Relaxed structures: ZrNBr on PbI2

In the stack, the two sheets are strained by up to about 3% to share a cell.

The stack (Br14I8N14Pb4Zr14), relaxed in r2SCAN+rVV10:
54
Lattice="9.3885 0 0 -4.6942 8.1306 0 0 0 27.952" pbc="T T F"
I 0 2.711 7.061
I 4.692 2.71 7.06
I -2.348 6.777 7.061
I 2.348 6.774 7.062
Pb 0 -0.001 8.886
Pb 4.693 0.004 8.882
Pb 2.349 4.064 8.881
Pb 7.039 4.064 8.882
I 2.352 1.351 10.71
I 7.038 1.357 10.711
I -0.008 5.416 10.677
I 4.699 5.427 10.707
Br 4.337 0.943 14.312
Br 0.972 2.111 14.321
Br 7.016 3.274 14.314
Br 3.656 4.423 14.325
Br 0.314 5.592 14.35
Br -3.039 6.754 14.311
Br 2.994 7.906 14.318
Zr 2.322 0.557 16.327
Zr 8.358 1.719 16.328
Zr 5.005 2.88 16.328
Zr 1.651 4.041 16.336
Zr -1.702 5.204 16.334
Zr 4.336 6.365 16.329
Zr 0.981 7.526 16.333
N 0.311 0.17 16.797
N 6.346 1.333 16.797
N 2.994 2.491 16.799
N -0.363 3.653 16.803
N 5.675 4.816 16.798
N 2.325 5.978 16.803
N -1.033 7.141 16.801
N 2.322 0.558 18.548
N 8.357 1.717 18.547
N 5.005 2.88 18.547
N 1.651 4.041 18.549
N -1.702 5.204 18.549
N 4.335 6.365 18.548
N 0.981 7.527 18.548
Zr 0.311 0.17 19.017
Zr 6.347 1.332 19.018
Zr 2.993 2.492 19.017
Zr -0.362 3.654 19.018
Zr 5.674 4.816 19.017
Zr 2.323 5.978 19.017
Zr -1.031 7.14 19.018
Br 4.333 0.945 21.027
Br 0.98 2.106 21.027
Br 7.016 3.267 21.027
Br 3.663 4.429 21.027
Br 0.31 5.591 21.026
Br -3.043 6.752 21.027
Br 2.992 7.913 21.027
